Relaxed surfaces of Sc3B4Mg2 (P-3m1)

Miller indices refer to the conventional cell with roughly a = 3.1 Å, c = 14.9 Å. A slab's termination, or an adsorbate's site, needn't be the most stable one. Unless it was free, the lattice is the bulk crystal's, which may come from another functional.

A (0001) slab (4 B, 2 Mg and 3 Sc atoms), relaxed in r2SCAN with the first 4 atoms held:
9
Lattice="3.1638 0 0 -1.5819 2.74 0 0 0 27.1473" pbc="T T F"
Sc 0 0 12.778
B 1.582 0.913 14.457
B 0 1.827 14.462
Sc 0 0 16.238
Mg 0 1.827 7.373
Mg 1.582 0.913 10.034
B 1.582 0.913 18.011
B 0 1.827 18.012
Sc 0 0 19.718

A (10-14) slab (20 B, 10 Mg and 15 Sc atoms), relaxed in r2SCAN:
45
Lattice="3.1638 0 0 0 18.5543 0 0 0 24.5875" pbc="T T F"
Sc 0 2.63 7.474
Mg 0 6.024 7.665
Mg 0 9.333 7.824
B 1.582 1.008 7.85
B 0 15.21 7.896
Sc 1.582 17.053 7.948
Sc 0 12.794 8.016
B 0 0.44 8.43
B 1.582 14.632 8.395
B 1.582 13.424 9.774
B 0 17.9 9.848
Mg 1.582 4.389 9.874
Mg 1.582 7.622 9.928
Sc 1.582 10.996 10.085
Sc 1.582 1.235 10.165
Sc 0 15.404 10.226
B 0 12.854 10.464
B 1.582 17.343 10.565
B 0 11.723 11.87
B 1.582 16.232 12.02
Mg 0 5.96 12.167
Sc 0 9.267 12.291
Sc 1.582 13.699 12.294
Sc 0 18.131 12.297
Mg 0 2.883 12.421
B 1.582 11.165 12.567
B 0 15.675 12.717
B 1.582 10.055 14.023
B 0 14.543 14.124
Sc 1.582 7.608 14.422
Sc 0 11.993 14.362
Sc 1.582 16.402 14.503
Mg 1.582 1.221 14.659
Mg 1.582 4.455 14.714
B 0 9.498 14.74
B 1.582 13.974 14.813
B 0 8.404 16.158
B 1.582 12.765 16.192
Sc 1.582 10.345 16.64
Sc 0 14.603 16.572
B 1.582 7.835 16.737
B 0 12.188 16.692
Mg 0 18.064 16.763
Mg 0 2.82 16.923
Sc 0 6.214 17.113

A (01-13) slab (20 B, 10 Mg and 15 Sc atoms), relaxed in r2SCAN:
45
Lattice="3.1638 0 0 -1.5819 17.0795 0 0 0 26.0005" pbc="T T F"
Sc 0 10.286 7.283
Mg 1.582 7.32 7.792
B 1.582 11.879 7.803
Sc 1.582 14.344 8.233
Mg 0 4.448 8.32
B 0 16.161 8.438
B 0 12.357 8.457
Sc 1.582 1.473 8.825
B 1.582 16.671 9.014
B 0 13.257 10.004
Sc 1.582 11.338 10.052
Mg 0 8.54 10.288
B 0 0.616 10.531
Mg 1.582 5.848 10.701
Sc 0 15.673 10.722
B 1.582 13.707 10.795
Sc 0 2.974 11.172
B 1.582 1.089 11.29
Sc 0 12.694 12.394
B 1.582 14.615 12.382
B 1.582 2.022 12.839
Mg 1.582 9.873 12.834
Sc 0 0 13
Mg 0 7.206 13.167
B 0 15.058 13.162
B 0 2.464 13.618
Sc 1.582 4.386 13.606
B 0 15.991 14.71
Sc 1.582 14.106 14.828
B 0 3.373 15.206
Sc 1.582 1.406 15.279
Mg 0 11.232 15.3
B 1.582 16.464 15.469
Mg 1.582 8.54 15.712
Sc 0 5.741 15.949
B 1.582 3.822 15.996
B 0 0.409 16.987
Sc 0 15.606 17.175
B 1.582 4.723 17.544
B 1.582 0.918 17.562
Mg 1.582 12.632 17.68
Sc 0 2.735 17.767
B 0 5.201 18.198
Mg 0 9.759 18.209
Sc 1.582 6.794 18.717

A (0001) slab (4 B, 2 Mg and 3 Sc atoms), relaxed in r2SCAN:
9
Lattice="3.1638 0 0 -1.5819 2.74 0 0 0 27.2673" pbc="T T F"
Mg 1.582 0.913 7.403
Sc 0 0 10.161
B 1.582 0.913 11.852
B 0 1.827 11.862
Sc 0 0 13.634
B 1.582 0.913 15.405
B 0 1.827 15.416
Sc 0 0 17.106
Mg 0 1.827 19.865

A (11-20) slab (28 B, 14 Mg and 21 Sc atoms), relaxed in r2SCAN:
63
Lattice="5.4799 0 0 0 14.9714 0 0 0 24.3915" pbc="T T F"
Sc 2.717 3.228 7.282
Sc 2.763 11.744 7.282
Sc 2.74 0 7.376
Mg 4.597 6.191 7.502
Mg 0.883 8.78 7.502
B 0.82 1.782 7.613
B 4.641 1.79 7.606
B 0.839 13.182 7.606
B 4.66 13.189 7.613
Mg 1.89 6.116 8.918
Mg 3.59 8.855 8.918
Sc 0 0 9.045
B 1.831 1.77 9.049
B 3.634 1.771 9.046
Sc 5.468 3.498 9.047
Sc 0.012 11.473 9.047
B 1.846 13.2 9.046
B 3.649 13.201 9.049
Sc 2.74 0 10.609
B 0.911 1.787 10.633
B 4.561 1.794 10.634
Sc 2.737 3.461 10.582
Mg 4.585 6.217 10.619
Mg 0.895 8.754 10.619
Sc 2.743 11.51 10.582
B 0.919 13.178 10.634
B 4.569 13.184 10.633
Sc 0 0 12.196
B 1.833 1.78 12.196
B 3.64 1.776 12.196
Sc 5.476 3.476 12.196
Mg 1.853 6.153 12.196
Mg 3.627 8.818 12.196
Sc 0.003 11.495 12.196
B 1.84 13.195 12.196
B 3.647 13.192 12.196
Sc 2.74 0 13.783
B 0.911 1.787 13.759
B 4.561 1.794 13.758
Sc 2.737 3.461 13.809
Mg 4.585 6.217 13.773
Mg 0.895 8.754 13.773
Sc 2.743 11.51 13.809
B 0.919 13.178 13.758
B 4.569 13.184 13.759
Sc 0 0 15.346
B 1.831 1.77 15.342
B 3.634 1.771 15.345
Sc 5.468 3.498 15.345
Sc 0.012 11.473 15.345
B 1.846 13.2 15.345
B 3.649 13.201 15.342
Mg 1.89 6.116 15.473
Mg 3.59 8.855 15.473
B 0.82 1.782 16.779
B 4.641 1.79 16.786
B 0.839 13.182 16.786
B 4.66 13.189 16.779
Mg 4.597 6.191 16.89
Mg 0.883 8.78 16.89
Sc 2.74 0 17.016
Sc 2.717 3.228 17.11
Sc 2.763 11.744 17.11

A (01-12) slab (16 B, 8 Mg and 12 Sc atoms), relaxed in r2SCAN:
36
Lattice="3.1638 0 0 0 15.9428 0 0 0 25.3868" pbc="T T F"
Sc 0 11.041 7.334
Mg 1.582 8.172 7.497
B 1.582 12.497 8.135
B 0 12.868 8.852
Sc 1.582 14.85 8.897
B 0 0.687 9.31
B 1.582 1.127 9.92
Mg 1.582 5.962 9.851
Sc 0 3.004 9.97
Mg 0 8.79 10.069
Sc 1.582 11.617 10.278
B 0 13.534 10.509
B 1.582 13.87 11.344
Sc 0 15.838 11.516
B 1.582 1.963 11.556
B 0 2.318 12.365
Sc 1.582 4.212 12.55
Mg 0 7.067 12.585
Mg 1.582 9.818 12.802
Sc 0 12.673 12.837
B 1.582 14.566 13.022
B 0 14.922 13.831
Sc 1.582 1.046 13.871
B 0 3.015 14.042
B 1.582 3.35 14.878
Sc 0 5.268 15.109
Mg 1.582 8.095 15.317
Sc 1.582 13.881 15.417
Mg 0 10.922 15.536
B 0 15.758 15.466
B 1.582 0.255 16.077
Sc 0 2.035 16.49
B 1.582 4.016 16.535
B 0 4.387 17.252
Mg 0 8.712 17.889
Sc 1.582 5.843 18.053

A (10-15) slab (24 B, 12 Mg and 18 Sc atoms), relaxed in r2SCAN:
54
Lattice="3.1638 0 0 1.5819 20.2936 0 0 0 26.6179" pbc="T T F"
Mg 3.164 5.506 7.413
Sc 3.164 8.792 7.998
B 3.164 11.19 8.131
Sc 3.164 17.165 8.294
Sc 1.582 13.014 8.369
B 1.582 15.518 8.518
B 1.582 10.567 8.553
Mg 1.582 0.189 8.839
B 3.164 14.894 9.037
Mg 1.582 3.461 9.211
B 1.582 9.219 9.817
Sc 1.582 6.755 9.851
B 3.164 13.662 10.34
B 3.164 8.586 10.445
Sc 3.164 11.144 10.471
Sc 1.582 15.508 10.848
Mg 1.582 18.657 10.881
B 1.582 13.034 10.997
Mg 3.164 1.57 11.245
B 3.164 7.317 11.719
Sc 3.164 4.831 11.813
Sc 1.582 9.224 12.345
B 1.582 11.778 12.327
B 1.582 6.672 12.351
Sc 3.164 13.636 12.799
B 3.164 11.146 12.97
Mg 3.164 16.87 13.295
Mg 3.164 19.965 13.323
B 1.582 5.395 13.648
Sc 1.582 2.906 13.819
B 3.164 4.763 14.291
Sc 3.164 7.317 14.273
B 3.164 9.869 14.267
Sc 1.582 11.71 14.805
B 1.582 9.224 14.899
Mg 1.582 14.971 15.373
B 3.164 3.507 15.621
Mg 1.582 18.177 15.737
Sc 3.164 1.033 15.77
Sc 1.582 5.397 16.147
B 1.582 7.955 16.173
B 1.582 2.879 16.278
B 3.164 7.322 16.801
Sc 3.164 9.786 16.766
Mg 3.164 13.08 17.407
B 1.582 1.647 17.58
Mg 3.164 16.352 17.779
B 3.164 1.023 18.1
B 3.164 5.974 18.065
Sc 3.164 3.527 18.249
Sc 3.164 19.67 18.324
B 1.582 5.351 18.487
Sc 1.582 7.749 18.62
Mg 1.582 11.035 19.205

A (12-33) slab (44 B, 22 Mg and 33 Sc atoms), relaxed in r2SCAN:
99
Lattice="8.3707 0 0 -0.5979 15.2904 0 0 0 25.6706" pbc="T T F"
Sc 0.05 11.539 7.366
Mg 6.587 8.668 7.673
B 1.921 12.942 7.799
Sc 5.393 14.811 7.814
Mg 4.897 5.878 7.908
Sc 3.023 2.881 7.956
B 3.504 13.126 7.972
B 7.866 1.353 8.087
B 1.061 1.498 8.222
Sc 5.375 11.588 8.273
Mg 3.614 8.695 8.602
B 7.198 13.067 8.61
Mg 1.894 6.036 8.787
Sc 2.362 15.074 8.763
B 4.784 1.443 8.857
B 0.613 13.192 8.895
Sc -0.044 3.423 9.045
B 6.527 1.593 9.067
Mg 0.641 8.941 9.533
Sc 2.451 11.601 9.593
B 4.23 13.391 9.552
B 1.797 1.783 9.786
Mg 7.216 6.369 9.837
Sc -0.58 15.209 9.838
B 6.005 13.453 9.858
Sc 5.361 3.542 10.023
B 3.595 1.844 10.103
Sc 7.789 11.83 10.511
B 1.222 13.606 10.549
Mg 5.929 9.17 10.669
Sc 5.386 0.172 10.834
B 7.177 2.022 10.774
Mg 4.225 6.539 10.895
B 3.009 13.66 10.9
Sc 2.387 3.798 11.018
B 0.591 2.087 11.12
Sc 4.782 12.081 11.543
B 6.588 13.79 11.555
Mg 2.961 9.344 11.736
Sc 2.386 0.404 11.829
B 4.178 2.241 11.778
Mg 1.202 6.746 11.876
B 0.005 13.871 11.892
B 5.965 2.308 12.106
Sc 7.757 4.036 12.073
Sc 1.814 12.309 12.572
B 3.601 14.032 12.566
Mg -0.004 9.566 12.688
Sc 7.773 0.631 12.835
B 1.191 2.468 12.783
B 5.386 14.084 12.888
Mg 6.581 6.987 12.983
B 2.976 2.521 13.105
Sc 4.763 4.244 13.098
Sc 7.191 12.517 13.598
B 0.612 14.245 13.565
Sc 4.789 0.858 13.842
B 6.572 2.682 13.779
Mg 5.375 9.807 13.794
Mg 3.616 7.209 13.935
B 2.399 14.312 13.893
B -0.011 2.763 14.116
Sc 1.795 4.471 14.128
B 5.986 14.466 14.55
Sc 4.19 12.755 14.652
Sc 1.789 1.091 14.837
B 3.568 2.893 14.771
Mg 2.352 10.014 14.776
B 7.771 14.531 14.897
Mg 0.648 7.383 15.002
B 5.355 2.947 15.122
Sc 7.159 4.722 15.16
Sc 1.216 13.011 15.648
B 2.982 14.709 15.568
Sc 7.157 1.344 15.832
B 0.572 3.1 15.813
Mg 7.732 10.184 15.834
B 4.78 14.77 15.884
B 2.347 3.162 16.118
Sc 4.126 4.952 16.078
Mg 5.936 7.612 16.137
Sc 6.621 13.129 16.625
B 0.05 14.96 16.604
B 5.964 3.361 16.776
B 1.793 15.11 16.813
Sc 4.215 1.479 16.907
Mg 4.683 10.517 16.884
B 7.75 3.486 17.06
Mg 2.963 7.858 17.069
Sc 1.202 4.964 17.397
B 5.516 15.055 17.449
B 7.082 15.2 17.583
B 3.073 3.427 17.698
Sc 3.554 13.672 17.715
Mg 1.68 10.675 17.763
Sc 1.184 1.742 17.856
B 4.656 3.611 17.871
Mg -0.01 7.885 17.997
Sc 6.527 5.014 18.304

A (11-23) slab (28 B, 14 Mg and 21 Sc atoms), relaxed in r2SCAN:
63
Lattice="5.4799 0 0 2.74 15.7056 0 0 0 26.0385" pbc="T T F"
Sc 5.507 11.197 7.419
B 3.578 12.406 8.107
B 7.391 12.421 8.112
Mg 6.144 7.889 8.269
Sc 5.482 14.203 8.403
Mg 1.712 4.962 8.846
Sc 2.735 10.376 9.017
B 0.823 0.135 9.124
B 4.652 0.146 9.124
Sc 2.716 1.638 9.184
B 4.578 12.028 9.511
B 6.384 12.035 9.516
Mg 3.469 7.332 9.708
Sc 2.741 13.727 9.998
Mg 4.484 4.416 10.174
Sc 5.469 9.96 10.485
B 4.581 15.435 10.498
B 6.381 15.435 10.494
Sc 5.482 1.397 10.971
B 3.652 11.554 11.018
B 7.299 11.561 11.02
Mg 6.253 6.875 11.269
Sc 5.481 13.289 11.5
Mg 1.891 3.908 11.693
Sc 2.725 9.489 12.038
B 3.66 15.002 12.023
B 7.311 15.01 12.027
Sc 2.756 0.922 12.447
B 4.571 11.124 12.519
B 6.377 11.117 12.517
Mg 3.535 6.414 12.755
Sc 2.74 12.838 13.019
Mg 4.685 3.556 13.284
B 4.582 14.559 13.522
B 6.389 14.551 13.519
Sc 5.464 9.048 13.592
Sc 5.494 0.481 14
B 3.649 10.665 14.012
B 7.3 10.673 14.015
Mg 6.329 6.062 14.345
Sc 5.479 12.386 14.539
Mg 1.967 3.094 14.77
B 3.66 14.114 15.018
B 7.308 14.122 15.021
Sc 2.738 8.572 15.068
B 4.579 10.241 15.545
B 6.379 10.24 15.54
Sc 2.751 0.01 15.554
Mg 3.736 5.553 15.865
Sc 2.739 11.948 16.04
Mg 4.751 2.638 16.33
B 4.576 13.64 16.523
B 6.382 13.647 16.528
Sc 5.503 8.331 16.854
B 1.917 9.835 16.915
B 3.568 9.823 16.915
Sc 2.745 15.3 17.021
Mg 1.028 5.008 17.193
Sc 5.478 11.472 17.635
Mg 2.076 2.081 17.769
B 3.569 13.254 17.927
B 7.382 13.27 17.931
Sc 5.453 14.478 18.62

A (21-31) slab (40 B, 20 Mg and 30 Sc atoms), relaxed in r2SCAN:
90
Lattice="8.3707 0 0 2.9895 15.0072 0 0 0 25.7871" pbc="T T F"
Sc 8.424 3.176 7.405
B 1.916 1.939 8.032
Mg 1.906 6.104 8.126
Sc 5.384 0.072 8.283
B 3.511 1.753 8.252
Sc 5.328 3.334 8.395
Mg 3.618 8.707 8.526
Sc 5.428 11.757 8.822
B 10.279 13.302 8.768
B 7.186 1.894 8.883
Mg 7.269 6.016 8.89
B 3.477 13.176 8.926
B 0.614 1.822 9.194
Sc 5.35 14.929 9.256
Mg 8.987 8.646 9.417
B 7.185 13.287 9.543
Sc 2.443 3.445 9.707
B 8.934 13.164 9.762
B 4.216 1.676 9.863
Mg 4.348 6.016 10.037
Sc 2.381 11.356 9.956
B 6.002 1.655 10.164
Sc 10.785 14.93 10.339
Mg 6.034 8.681 10.353
B 4.202 13.05 10.515
Sc 7.78 3.342 10.647
B 5.996 13.048 10.838
B 1.211 1.598 10.872
Sc 7.761 11.357 10.94
B 3 1.562 11.232
Mg 1.248 5.99 11.194
Sc 7.778 14.778 11.36
Mg 3.022 8.497 11.538
B 9.58 12.946 11.509
Sc 4.783 3.209 11.679
B 6.586 1.528 11.888
B 2.996 12.92 11.866
Sc 4.81 11.201 11.997
B 8.37 1.48 12.231
Mg 6.606 5.898 12.18
Sc 4.777 14.671 12.392
Mg 8.332 8.506 12.534
B 6.581 12.848 12.543
Sc 1.794 3.112 12.751
B 3.591 1.398 12.926
B 8.367 12.823 12.861
Sc 10.164 11.109 13.036
B 5.378 1.373 13.244
Mg 3.626 5.715 13.253
Sc 10.17 14.557 13.395
Mg 5.352 8.323 13.607
B 3.588 12.741 13.556
Sc 7.148 3.02 13.79
B 0.591 1.301 13.921
B 5.372 12.693 13.899
Sc 7.176 11.013 14.108
Mg 8.936 5.724 14.249
B 2.378 1.275 14.278
Sc 7.169 14.451 14.427
Mg 2.339 8.232 14.593
B 8.958 12.659 14.555
Sc 4.197 2.864 14.847
B 5.963 1.173 14.949
B 10.747 12.623 14.915
Sc 4.179 10.879 15.14
B 7.756 1.171 15.272
Mg 5.924 5.54 15.434
Sc 4.162 14.299 15.448
B 5.956 12.566 15.623
Mg 7.61 8.206 15.75
Sc 1.206 2.866 15.831
B 7.742 12.545 15.924
B 3.024 1.058 16.025
Sc 9.516 10.776 16.08
B 4.774 0.935 16.244
Mg 2.971 5.575 16.37
Sc 9.597 14.299 16.532
B 2.973 12.399 16.593
B 8.481 1.045 16.861
Mg 4.689 8.205 16.897
B 4.772 12.327 16.904
B 1.68 0.919 17.019
Sc 6.531 2.464 16.965
Mg 8.34 5.514 17.262
Sc 6.63 10.887 17.392
B 8.447 12.468 17.535
Sc 6.574 14.149 17.504
Mg 1.681 8.117 17.661
B 10.042 12.282 17.755
Sc 3.534 11.045 18.382

A (11-21) slab (28 B, 14 Mg and 21 Sc atoms), relaxed in r2SCAN with the first 21 atoms held:
63
Lattice="5.4799 0 0 2.74 15.0548 0 0 0 25.7256" pbc="T T F"
Sc 5.48 3.108 10.96
Mg 1.827 5.817 11.246
Mg 3.653 8.407 11.52
Sc 5.48 11.116 11.806
B 3.653 12.785 11.982
B 7.307 12.791 11.983
Sc 5.48 14.556 12.169
B 0.913 1.267 12.356
B 4.567 1.272 12.357
Sc 2.74 2.942 12.533
Mg 4.567 5.651 12.819
Mg 6.393 8.24 13.093
Sc 2.74 10.949 13.379
B 4.567 12.624 13.556
B 6.393 12.619 13.556
Sc 2.74 14.39 13.743
B 1.827 1.106 13.93
B 3.653 1.101 13.929
Sc 5.48 2.775 14.106
Mg 1.827 5.485 14.392
Mg 3.653 8.074 14.666
Sc 2.735 15.022 7.494
Sc 5.465 3.134 7.584
B 3.574 1.65 7.766
B 1.892 1.655 7.762
Mg 1.839 6.139 8.147
Mg 3.642 8.756 8.407
Sc 5.491 11.77 8.487
B 3.602 13.234 8.957
B 7.365 13.235 8.96
Sc 5.48 14.841 9.044
B 0.9 1.583 9.234
B 4.567 1.584 9.237
Sc 2.726 3.254 9.346
Mg 4.613 5.923 9.538
Mg 6.345 8.666 9.828
Sc 2.753 11.319 10.185
B 4.562 12.955 10.425
B 6.405 12.951 10.427
Sc 2.74 14.749 10.64
B 1.829 1.442 10.808
B 3.647 1.437 10.806
Sc 5.483 10.759 14.966
B 3.656 12.459 15.118
B 7.314 12.464 15.12
Sc 5.481 14.197 15.334
B 0.897 0.951 15.483
B 4.574 0.954 15.48
Sc 2.73 2.655 15.663
Mg 4.626 5.242 16.065
Mg 6.325 7.94 16.387
Sc 2.766 10.475 16.465
B 4.594 12.23 16.649
B 6.385 12.229 16.646
B 1.908 0.809 16.915
B 3.56 0.799 16.907
Sc 2.743 14.111 17.007
Sc 5.459 2.213 17.384
Mg 1.851 5.161 17.493
Mg 3.651 7.703 17.794
B 3.53 12.057 17.981
B 7.455 12.063 17.965
Sc 5.498 10.811 18.289
